Relaxed structures from a DFT study of a regular O atom near the interface of amorphous Al2O3 on amorphous InGaZnO4

They can include metastable forms and reference structures, such as a clean host or a free molecule. Learned potentials proposed many of the starting structures, and made any amorphous part.

A reaction's end (Al52Ga20HIn20O158Zn20, charge +1), relaxed in r2SCAN:
271
Lattice="11 0 0 0 11 0 0 0 25.6374" pbc="T T T"
O 7.577 9.48 0.227
O 0.288 9.915 0.237
Ga 8.29 3.748 0.323
In 2.569 3.948 0.499
O 5.694 7.175 0.643
Zn 6.963 0.258 0.692
Zn 3.56 0.54 0.696
Ga 5.69 5.295 1.081
O 8.957 5.327 1.099
In 3.571 7.505 1.094
O 1.387 7.718 1.148
In 9.416 9.089 1.057
O 5.856 3.231 1.175
In 10.941 6.143 1.192
O 3.836 5.378 1.328
O 3.092 2.208 1.646
O 9.084 2.656 1.609
O 3.346 9.807 1.596
O 0.415 0.968 1.745
Zn 10.987 2.892 1.65
Zn 1.468 9.645 1.847
O 0.922 4.471 2.195
O 5.822 0.286 2.352
O 8.787 10.609 2.449
O 9.636 7.544 2.545
Ga 5.788 2.118 2.572
O 6.386 5.558 2.868
Zn 8.436 5.816 2.957
Ga 10.362 0.303 3.081
O 4.289 7.694 3.098
Ga 2.837 2.025 3.438
Zn 8.844 2.881 3.507
O 0.392 9.729 3.498
In 4.27 9.877 3.491
O 1.04 6.718 3.723
O 7.152 2.093 3.823
O 4.588 2.685 3.891
Zn 4.971 4.697 3.968
Ga 1.33 4.875 3.982
Ga 10.725 7.986 3.983
In 7.366 10.918 4.119
O 2.903 0.359 4.153
O 9.345 4.552 4.259
Zn 2.861 7.125 4.284
In 6.022 7.32 4.299
O 1.632 3.007 4.368
O 10.098 1.467 4.478
O 6.018 9.385 4.47
O 3.195 5.194 4.576
O 7.921 6.897 4.999
Zn 1.597 10.199 5.031
O 2.953 8.842 5.136
Ga 5.715 2.421 5.491
O 6.156 4.235 5.526
O 8.759 10.047 5.455
Zn 0.112 2.946 5.646
O 10.649 8.128 5.787
O 6.582 0.888 5.935
O 0.836 4.896 5.909
In 8.255 4.99 5.954
O 5.056 6.833 6.139
In 2.781 4.038 6.381
In 9.758 0.531 6.459
O 4.14 2.321 6.586
In 8.651 8.235 6.586
Zn 0.272 6.525 6.735
O 0.813 10.745 6.726
In 3.865 8.296 6.94
O 9.72 2.609 7.017
Zn 2.73 0.922 7.107
O 1.49 2.499 7.159
O 4.126 10.404 7.334
Zn 5.63 5.386 7.368
O 9.384 6.298 7.385
O 1.737 7.675 7.602
In 6.328 10.813 7.657
O 7.405 4.417 7.784
O 7.023 8.813 7.797
Ga 0.797 9.279 7.87
O 3.982 4.505 8.034
O 8.418 0.4 8.116
In 8.069 2.534 8.473
Ga 4.407 2.704 8.526
O 6.065 1.85 8.624
O 10.097 9.04 8.602
In 0.232 3.016 8.766
Zn 8.52 5.494 9.008
O 4.179 8.323 9.053
O 3.309 1.175 9.157
Ga 3.855 10.22 9.245
O 5.915 6.094 9.276
O 1.928 9.755 9.342
O 10.911 1.118 9.585
O 9.42 3.784 9.605
Zn 2.247 7.616 9.569
In 6.287 8.13 9.638
O 5.677 10.376 9.851
In 9.327 10.886 9.948
O 1.708 3.836 9.962
Zn 1.602 0.487 10.139
Ga 9.974 7.87 10.091
O 8.304 7.044 10.205
Ga 4.678 5.255 10.331
O 0.483 6.905 10.332
O 4.578 3.381 10.354
Zn 6.092 1.294 10.535
O 8.051 1.47 10.578
O 3.193 6.407 10.755
Ga 2.909 2.925 11.119
O 9.72 9.33 11.271
In 1.291 5.317 11.503
In 9.19 2.84 11.639
O 2.161 1.369 11.722
O 3.443 9.372 11.806
Zn 7.48 6.242 11.898
O 5.406 5.896 12.018
Ga 4.227 7.489 11.985
O 5.938 8.423 11.977
O 10.873 3.82 12.159
O 5.289 1.186 12.256
O 8.034 4.471 12.328
Zn 5.127 10.283 12.301
O 2.876 4.173 12.438
O 10.136 1.145 12.786
Ga 9.832 8.847 13.043
Ga 0.959 1.315 13.098
O 8.347 7.629 13.224
O 0.634 8.303 13.298
Ga 2.352 9.216 13.304
Zn 4.314 4.847 13.418
O 3.262 7.393 13.527
O 0.861 5.583 13.622
Ga 5.96 1.997 13.713
Ga 6.746 8.379 13.78
O 7.83 2.243 13.919
Al 0.036 4.088 13.887
O 5.817 3.79 14.007
Al 7.663 4.076 13.994
O 1.521 10.79 13.962
O 6.318 10.149 14.059
O 0.991 2.679 14.311
Al 0.861 7.022 14.517
O 9.498 9.84 14.532
In 9.302 0.943 14.761
O 9.49 4.32 14.84
O 7.351 5.578 14.96
O 3.138 9.269 15.109
O 4.126 5.694 15.324
Al 3.687 7.54 15.343
O 5.757 7.612 15.262
O 5.329 1.429 15.4
O 10.342 7.175 15.388
Al 8.921 6.156 15.593
Al 1.942 10.428 15.706
Al 6.189 10.902 15.653
Al 5.799 5.683 15.822
O 2.023 6.813 15.784
O 3.052 3.413 15.859
Al 9.864 8.837 15.963
Al 1.358 2.553 16.086
Al 2.474 5.079 16.121
O 7.848 0.184 16.226
O 2.176 1.019 16.33
O 10.467 1.944 16.266
O 8.286 8.018 16.282
Al 4.575 2.748 16.422
O 0.68 4.288 16.391
O 0.439 9.621 16.391
Al 9.821 3.595 16.675
O 5.742 4.11 16.809
O 5.555 9.742 16.796
Al 6.643 8.285 16.896
O 8.765 5.156 17.143
O 8.075 2.707 17.16
H 7.566 6.218 17.289
O 3.993 7.663 17.307
O 6.611 6.445 17.47
Al 7.261 4.114 17.703
O 2.715 10.152 17.675
Al 7.924 1.067 17.757
Al 4.201 9.316 17.843
O 4.266 1.928 17.939
O 2.589 5.233 17.892
O 1.473 2.551 18.12
Al 0.954 9.562 18.118
Al 2.591 1.048 18.17
Al 2.766 6.897 18.358
O 10.204 3.475 18.512
Al 1.115 4.344 18.497
O 6.485 0.54 18.643
O 1.379 7.927 18.58
O 10.193 9.061 18.645
O 6.863 8.582 18.689
O 9.349 0.788 18.752
Al 10.878 1.811 18.802
O 0.03 5.736 18.809
O 0.866 0.196 18.875
Al 9.421 5.015 19.294
Al 7.222 6.938 19.313
Al 10.698 7.41 19.304
O 7.478 4.648 19.361
Al 5.094 1.495 19.483
O 8.925 6.803 19.45
O 4.58 9.327 19.622
Al 9.488 10.29 19.699
Al 6.395 9.998 19.804
O 3.326 0.857 19.9
O 3.464 6.765 19.981
O 1.81 4.293 20.311
O 5.941 6.378 20.357
O 0.429 1.902 20.537
O 5.971 2.776 20.458
O 7.994 10.238 20.55
Al 0.986 0.175 20.769
Al 6.144 4.596 20.794
Al 4.836 7.76 20.777
O 5.558 0.33 20.883
O 2.065 9.728 20.852
O 9.804 4.664 20.989
Al 2.938 5.466 21.045
O 0.138 7.419 21.018
Al 3.756 10.439 20.974
O 10.448 10.361 21.127
O 6.26 8.737 21.417
Al 1.312 3.041 21.473
O 4.368 4.554 21.607
Al 6.593 1.64 21.833
Al 1.672 8.156 21.796
Al 0.097 5.754 21.868
O 3.644 8.304 22.028
O 1.877 6.288 22.197
Al 7.598 9.619 22.16
O 8.256 2.333 22.262
O 7.184 4.856 22.298
Al 8.858 4.186 22.416
O 2.698 2.453 22.48
O 1.024 0.425 22.575
O 0.505 4.01 22.676
O 3.876 10.942 22.777
Al 4.14 3.373 22.915
Al 10.614 10.228 22.912
O 6.967 0.092 23.02
O 9.06 9.071 23.014
O 5.61 2.405 23.129
O 9.793 5.931 23.113
Al 2.483 0.868 23.327
O 0.761 8.826 23.29
O 5.021 6.43 23.559
Al 6.575 5.758 23.711
Al 4.147 7.901 23.654
Al 9.281 7.453 23.784
Al 5.343 10.825 23.773
Al 8.716 1.727 23.884
O 10.003 0.533 24.203
O 9.323 3.539 24.203
O 7.577 7.159 24.199
O 5.369 9.113 24.254
Al 0.103 3.952 24.354
O 4.053 3.48 24.683
O 2.832 8.038 24.781
O 2.163 0.556 24.988
Al 5.714 2.652 25.021
Al 1.047 8.381 25.03
O 6.689 4.601 25.089
O 5.203 0.818 25.246
O 7.507 1.956 25.184
O 0.992 5.168 25.239
Al 6.566 8.221 25.214
O 10.263 7.661 25.251
O 0.589 2.588 25.357
Al 0.454 0.751 25.514

A reaction's end (Al52Ga20HIn20O158Zn20, charge +1), relaxed in r2SCAN:
271
Lattice="11 0 0 0 11 0 0 0 25.6374" pbc="T T T"
O 7.584 9.478 0.231
O 0.299 9.915 0.24
Ga 8.309 3.748 0.32
In 2.582 3.949 0.499
Zn 6.984 0.258 0.708
Zn 3.585 0.539 0.712
O 5.712 7.175 0.664
Ga 5.702 5.292 1.083
O 8.974 5.326 1.101
In 3.588 7.506 1.097
In 9.424 9.093 1.053
O 5.862 3.232 1.18
In 10.954 6.145 1.195
O 1.402 7.718 1.158
O 3.848 5.377 1.338
O 9.101 2.659 1.611
Zn 0.001 2.897 1.647
O 3.351 9.809 1.612
O 0.427 0.973 1.746
O 3.104 2.21 1.653
Zn 1.473 9.649 1.849
O 0.935 4.475 2.193
O 5.82 0.289 2.361
O 8.777 10.626 2.432
O 9.63 7.553 2.545
Ga 5.783 2.124 2.576
O 6.395 5.559 2.873
Zn 8.441 5.824 2.95
Ga 10.351 0.317 3.066
O 4.293 7.696 3.104
Ga 2.835 2.034 3.442
Zn 8.841 2.897 3.5
O 0.378 9.739 3.489
In 4.264 9.882 3.506
O 1.025 6.722 3.722
O 7.153 2.105 3.819
O 4.585 2.698 3.894
Zn 4.963 4.71 3.959
Ga 1.327 4.88 3.982
Ga 10.715 7.997 3.981
In 7.355 10.928 4.109
O 2.907 0.375 4.174
O 9.348 4.563 4.261
Zn 2.848 7.13 4.264
In 6.025 7.326 4.295
O 1.628 3.015 4.37
O 10.095 1.481 4.466
O 6.012 9.393 4.485
O 3.19 5.204 4.577
O 7.922 6.909 5
Zn 1.581 10.213 5.015
O 2.929 8.846 5.119
O 8.752 10.057 5.437
Ga 5.704 2.441 5.493
O 6.15 4.251 5.523
Zn 0.103 2.963 5.641
O 10.645 8.146 5.787
O 6.572 0.907 5.925
O 0.831 4.908 5.908
In 8.25 5.002 5.949
O 5.052 6.842 6.134
In 9.744 0.551 6.431
In 2.774 4.057 6.386
O 4.13 2.344 6.588
In 8.644 8.251 6.579
Zn 0.261 6.534 6.727
O 0.796 10.767 6.707
In 3.847 8.299 6.917
O 9.706 2.627 7.006
Zn 2.719 0.941 7.07
O 1.478 2.515 7.154
O 4.111 10.412 7.291
Zn 5.621 5.396 7.362
O 9.379 6.311 7.385
O 1.725 7.685 7.589
In 6.31 10.824 7.635
O 7.393 4.435 7.779
O 7.016 8.829 7.787
Ga 0.783 9.29 7.835
O 3.975 4.522 8.043
O 8.401 0.42 8.085
In 8.05 2.549 8.457
Ga 4.383 2.717 8.539
O 6.047 1.87 8.623
O 10.078 9.057 8.567
In 0.221 3.029 8.761
Zn 8.506 5.505 9.002
O 4.154 8.34 9.03
O 3.291 1.177 9.129
Ga 3.832 10.241 9.193
O 5.898 6.111 9.274
O 1.907 9.775 9.313
O 10.898 1.143 9.601
O 9.404 3.793 9.594
Zn 2.233 7.646 9.557
In 6.257 8.15 9.619
O 5.652 10.384 9.809
O 1.708 3.855 9.944
In 9.318 10.893 9.897
Zn 1.598 0.507 10.127
Ga 9.953 7.883 10.051
O 8.285 7.066 10.185
Ga 4.654 5.271 10.319
O 0.463 6.93 10.316
O 4.539 3.4 10.37
Zn 6.081 1.276 10.521
O 8.036 1.459 10.561
O 3.167 6.42 10.739
Ga 2.878 2.961 11.155
O 9.741 9.355 11.227
In 1.248 5.332 11.466
In 9.177 2.824 11.616
O 2.154 1.378 11.722
O 3.357 9.352 11.811
Zn 7.455 6.259 11.875
O 5.386 5.923 12.01
Ga 4.186 7.497 11.975
O 5.871 8.47 11.951
O 10.918 3.721 12.099
O 5.212 1.18 12.208
O 8.047 4.491 12.286
Zn 5.019 10.297 12.289
O 2.815 4.227 12.464
O 10.12 1.148 12.812
Ga 9.773 8.875 12.989
Ga 0.949 1.295 13.097
O 8.289 7.691 13.145
Ga 2.293 9.182 13.322
Zn 4.271 4.901 13.442
O 0.552 8.315 13.372
O 3.235 7.371 13.527
O 0.667 5.607 13.555
Ga 5.883 1.951 13.687
Ga 6.705 8.447 13.719
O 7.762 2.227 13.838
Al 0.047 4.016 13.82
O 5.745 3.758 13.894
Al 7.544 4.036 13.896
O 1.504 10.779 13.975
O 6.263 10.201 14.05
O 1.029 2.662 14.31
Al 0.708 6.984 14.532
O 9.419 9.854 14.49
In 9.244 0.987 14.754
O 9.53 4.19 14.798
O 7.389 5.498 14.942
O 3.109 9.246 15.109
O 5.928 7.646 15.262
O 5.278 1.424 15.384
O 4.16 5.756 15.355
O 10.133 7.167 15.391
Al 3.58 7.52 15.355
Al 9.03 5.786 15.543
O 1.93 6.754 15.735
Al 1.956 10.438 15.718
Al 6.16 10.91 15.674
O 3.071 3.425 15.851
Al 5.857 5.764 15.877
Al 9.912 8.907 15.877
Al 1.379 2.545 16.086
Al 2.472 5.063 16.147
O 7.8 0.315 16.202
O 2.213 1.023 16.328
O 10.487 1.89 16.272
Al 4.598 2.766 16.423
O 0.693 4.258 16.417
O 0.45 9.612 16.395
O 5.768 4.106 16.74
Al 9.842 3.493 16.763
O 8.392 8.577 16.764
O 5.546 9.731 16.82
Al 6.581 8.22 16.963
O 8.083 2.772 17.23
O 8.93 5.082 17.151
O 3.927 7.681 17.279
O 6.633 6.415 17.401
Al 7.294 4.295 17.615
H 8.678 8.56 17.705
O 2.706 10.158 17.677
Al 7.915 1.117 17.779
O 4.296 1.936 17.941
O 2.603 5.232 17.902
Al 4.189 9.317 17.863
O 1.504 2.528 18.134
Al 0.953 9.563 18.143
Al 2.629 1.054 18.177
Al 2.765 6.89 18.389
Al 1.147 4.317 18.533
O 10.267 3.445 18.573
O 1.376 7.925 18.583
O 6.5 0.515 18.656
O 10.207 9.074 18.718
O 9.352 0.8 18.768
O 6.784 8.49 18.757
O 0.869 0.181 18.91
Al 10.913 1.787 18.852
O 0.093 5.722 18.867
Al 7.205 6.747 19.162
O 7.485 4.718 19.325
Al 9.457 5.019 19.27
Al 10.707 7.4 19.334
O 8.943 6.809 19.36
Al 5.129 1.494 19.486
O 4.565 9.329 19.64
Al 9.501 10.324 19.744
Al 6.396 9.957 19.827
O 3.353 0.855 19.899
O 3.483 6.755 19.987
O 1.865 4.258 20.322
O 5.962 6.364 20.37
O 6.007 2.782 20.462
O 0.464 1.887 20.575
O 7.999 10.202 20.558
Al 1.002 0.163 20.811
Al 6.156 4.6 20.805
Al 4.873 7.749 20.781
O 5.577 0.336 20.895
O 2.08 9.724 20.875
O 9.793 4.688 20.987
O 0.136 7.429 21.046
Al 3.776 10.442 20.983
Al 2.961 5.458 21.058
O 10.447 10.389 21.173
Al 1.347 3.033 21.497
O 6.228 8.768 21.475
O 4.387 4.55 21.629
Al 6.61 1.64 21.838
Al 1.69 8.146 21.815
Al 0.096 5.753 21.871
O 3.647 8.267 22.035
O 1.878 6.269 22.192
Al 7.607 9.608 22.178
O 8.277 2.326 22.265
O 7.197 4.843 22.311
Al 8.871 4.176 22.418
O 2.72 2.444 22.508
O 1.047 0.409 22.615
O 0.503 4.001 22.671
O 3.896 10.93 22.789
Al 4.162 3.368 22.931
Al 10.625 10.222 22.947
O 6.997 0.095 23.037
O 9.072 9.064 23.036
O 5.629 2.399 23.14
O 9.81 5.919 23.135
O 0.774 8.815 23.305
Al 2.51 0.857 23.352
O 5.037 6.423 23.594
Al 6.592 5.751 23.719
Al 4.164 7.896 23.66
Al 9.296 7.445 23.795
Al 5.368 10.818 23.781
Al 8.72 1.714 23.889
O 10.012 0.53 24.223
O 9.334 3.53 24.21
O 7.592 7.153 24.211
O 5.378 9.11 24.272
Al 0.112 3.956 24.354
O 4.074 3.478 24.696
O 2.847 8.034 24.789
O 2.185 0.554 25.013
Al 5.731 2.645 25.032
Al 1.063 8.376 25.041
O 6.708 4.598 25.1
O 7.52 1.954 25.197
O 1.006 5.169 25.239
Al 6.577 8.213 25.222
O 5.221 0.813 25.255
O 10.277 7.658 25.263
O 0.609 2.592 25.355
Al 0.471 0.755 25.518

A reaction's end (Al52Ga20HIn20O158Zn20, charge +1), relaxed in r2SCAN:
271
Lattice="11 0 0 0 11 0 0 0 25.6374" pbc="T T T"
O 7.572 9.483 0.231
Ga 8.296 3.757 0.316
O 0.276 9.923 0.256
In 2.574 3.954 0.498
O 5.692 7.189 0.647
Zn 6.96 0.256 0.71
Zn 3.553 0.544 0.693
Ga 5.693 5.306 1.067
O 8.963 5.34 1.082
In 3.571 7.516 1.094
O 1.389 7.726 1.146
In 9.408 9.094 1.059
O 5.859 3.239 1.177
In 10.945 6.151 1.166
O 3.841 5.384 1.336
O 9.087 2.675 1.614
O 3.33 9.832 1.624
O 3.089 2.21 1.652
Zn 10.991 2.908 1.652
O 0.408 0.983 1.752
Zn 1.455 9.645 1.859
O 0.923 4.496 2.184
O 5.817 0.302 2.369
O 9.631 7.551 2.544
O 8.768 10.623 2.45
Ga 5.774 2.134 2.576
O 6.391 5.577 2.856
Zn 8.438 5.823 2.933
Ga 10.344 0.318 3.078
O 4.278 7.713 3.097
Ga 2.825 2.041 3.446
Zn 8.838 2.897 3.508
O 0.372 9.743 3.503
In 4.246 9.898 3.519
O 1.039 6.738 3.738
O 7.137 2.128 3.832
O 4.576 2.711 3.892
Zn 4.952 4.725 3.935
Ga 1.315 4.893 3.98
Ga 10.712 7.994 3.989
In 7.352 10.944 4.129
O 2.897 0.396 4.218
O 9.353 4.576 4.244
O 1.595 3.024 4.342
Zn 2.868 7.133 4.299
In 6.031 7.347 4.266
O 10.078 1.478 4.48
O 6.005 9.409 4.479
O 3.181 5.196 4.578
O 7.911 6.926 5.014
Zn 1.566 10.203 5.039
O 2.93 8.858 5.141
Ga 5.726 2.466 5.482
O 6.15 4.287 5.504
O 8.739 10.069 5.466
Zn 0.118 2.953 5.644
O 10.636 8.154 5.793
O 6.577 0.929 5.945
O 0.832 4.921 5.922
In 8.282 5.017 5.946
O 5.006 6.857 6.069
In 2.778 4.093 6.408
In 9.75 0.549 6.462
O 4.153 2.396 6.592
In 8.634 8.262 6.602
Zn 0.265 6.555 6.742
O 0.8 10.764 6.74
In 3.864 8.313 6.94
Zn 2.75 0.959 7.032
O 9.735 2.627 7.025
O 1.502 2.529 7.147
Zn 5.644 5.401 7.252
O 4.134 10.43 7.293
O 9.374 6.325 7.386
O 1.73 7.692 7.625
In 6.328 10.858 7.672
O 7.423 4.398 7.751
O 7.02 8.867 7.829
Ga 0.795 9.298 7.888
O 8.419 0.424 8.123
O 4.003 4.558 8.075
In 8.073 2.55 8.497
Ga 4.401 2.714 8.539
O 10.101 9.059 8.628
O 6.059 1.874 8.652
In 0.221 3.057 8.744
Zn 8.467 5.528 8.991
O 3.28 1.198 9.094
O 5.934 6.173 9.082
O 4.161 8.363 9.052
Ga 3.84 10.267 9.187
O 1.93 9.786 9.356
O 10.866 1.184 9.616
O 9.422 3.83 9.619
Zn 2.243 7.625 9.6
In 6.273 8.162 9.663
O 5.611 10.437 9.881
O 1.689 3.872 9.954
In 9.314 10.9 9.96
Zn 1.58 0.553 10.064
Ga 4.662 5.301 10.089
Ga 9.983 7.891 10.125
O 8.311 7.073 10.202
O 4.534 3.418 10.352
O 0.485 6.914 10.376
Zn 6.071 1.324 10.59
O 8.033 1.494 10.578
O 3.205 6.393 10.749
Ga 2.874 2.956 11.136
O 9.776 9.371 11.29
In 1.198 5.278 11.547
In 9.245 2.829 11.623
O 2.171 1.346 11.685
O 5.551 5.894 11.737
Zn 7.561 6.237 11.9
O 5.885 8.493 11.928
Ga 4.261 7.452 11.98
O 3.364 9.208 11.964
O 0.032 3.569 12.226
O 5.166 1.29 12.285
O 8.194 4.501 12.36
Zn 5.011 10.343 12.359
O 2.803 4.163 12.501
O 10.078 1.094 12.798
Ga 0.912 1.325 13.02
Zn 4.375 4.973 13.108
Ga 9.757 8.94 13.083
O 8.295 7.739 13.166
Ga 2.139 9.259 13.294
O 0.547 8.262 13.392
O 0.481 5.599 13.575
O 3.736 6.841 13.618
Ga 5.834 2.176 13.726
Ga 6.682 8.411 13.732
O 7.665 2.24 13.811
Al 0.091 3.95 14.008
Al 7.901 4.046 14.02
O 6.228 10.163 14.037
O 1.495 10.825 13.969
O 5.811 4.088 14.105
O 1.062 2.527 14.351
Al 0.613 6.948 14.611
O 9.496 9.938 14.579
In 9.274 1.098 14.785
O 9.506 3.653 14.82
O 7.667 5.548 14.988
O 3.039 9.106 14.978
O 5.8 7.503 15.182
Al 3.698 7.451 15.337
O 5.275 1.459 15.362
Al 5.979 5.442 15.556
O 2.01 6.68 15.604
O 10.229 7.234 15.639
Al 6.171 10.924 15.63
Al 1.993 10.408 15.698
O 3.075 3.433 15.867
O 4.225 5.706 15.916
Al 9.843 8.98 16.043
Al 1.419 2.481 16.102
O 0.641 4.246 16.117
Al 8.662 6.496 16.145
O 7.806 0.322 16.195
Al 2.313 5.005 16.153
O 2.316 0.991 16.319
O 8.207 8.264 16.366
O 0.48 9.657 16.377
O 10.589 1.834 16.505
Al 4.578 2.732 16.451
Al 9.868 3.537 16.687
O 5.838 3.993 16.742
O 5.515 9.702 16.725
H 4.331 5.703 16.882
Al 6.515 8.152 16.878
O 8.997 5.099 17.206
O 8.141 2.776 17.254
O 6.766 6.314 17.294
O 3.911 7.678 17.332
Al 7.333 4.294 17.626
O 2.74 10.123 17.642
Al 7.902 1.122 17.776
O 2.486 5.239 17.902
Al 4.226 9.309 17.871
O 4.304 1.924 17.966
O 1.569 2.575 18.077
Al 0.972 9.574 18.093
Al 2.646 1.04 18.173
Al 2.709 6.897 18.417
O 10.351 3.493 18.535
O 6.481 0.487 18.634
Al 10.898 1.766 18.641
O 1.351 7.946 18.588
O 10.191 9.091 18.584
Al 1.149 4.28 18.714
O 6.692 8.448 18.672
O 0.905 0.198 18.831
O 9.331 0.788 18.757
O 0.129 5.738 18.949
Al 7.203 6.75 19.119
Al 9.469 5.025 19.236
O 7.489 4.709 19.337
O 8.939 6.82 19.315
Al 10.68 7.433 19.307
Al 5.131 1.477 19.498
O 4.551 9.326 19.649
Al 9.479 10.29 19.675
Al 6.384 9.925 19.793
O 3.352 0.843 19.902
O 3.457 6.726 19.996
O 5.943 6.351 20.316
O 1.895 4.223 20.387
O 0.463 1.906 20.451
O 6.001 2.775 20.465
O 7.991 10.129 20.508
Al 0.981 0.194 20.734
Al 6.165 4.597 20.793
Al 4.859 7.733 20.769
O 5.588 0.32 20.891
O 2.054 9.742 20.858
O 9.769 4.704 20.968
O 0.093 7.476 21.035
Al 3.757 10.428 20.982
Al 2.956 5.456 21.11
O 10.441 10.383 21.102
Al 1.299 2.975 21.511
O 6.22 8.735 21.457
O 4.393 4.553 21.652
Al 6.61 1.635 21.835
Al 0.056 5.777 21.838
Al 1.655 8.172 21.798
O 3.624 8.275 22.016
Al 7.593 9.595 22.149
O 1.828 6.286 22.183
O 8.27 2.331 22.266
O 7.189 4.85 22.305
Al 8.869 4.185 22.41
O 1.008 0.474 22.546
O 2.702 2.446 22.521
O 0.445 3.974 22.656
O 3.875 10.929 22.779
Al 4.155 3.351 22.932
Al 10.608 10.248 22.891
O 6.995 0.086 23.017
O 9.067 9.075 23.005
O 5.616 2.372 23.141
O 9.79 5.931 23.119
Al 2.477 0.848 23.328
O 0.772 8.869 23.295
O 5.026 6.45 23.573
Al 4.149 7.923 23.647
Al 6.577 5.764 23.706
Al 9.282 7.46 23.779
Al 5.359 10.839 23.764
Al 8.712 1.722 23.89
O 10.008 0.535 24.204
O 9.316 3.539 24.218
O 7.578 7.168 24.197
Al 0.1 3.947 24.348
O 5.368 9.129 24.257
O 4.071 3.48 24.696
O 2.834 8.056 24.782
O 2.15 0.535 24.987
Al 5.721 2.643 25.033
Al 1.049 8.406 25.03
O 6.692 4.612 25.091
O 7.508 1.952 25.195
O 1.002 5.164 25.22
O 10.27 7.672 25.243
Al 6.562 8.227 25.208
O 5.204 0.813 25.255
O 0.594 2.59 25.359
Al 0.446 0.755 25.521
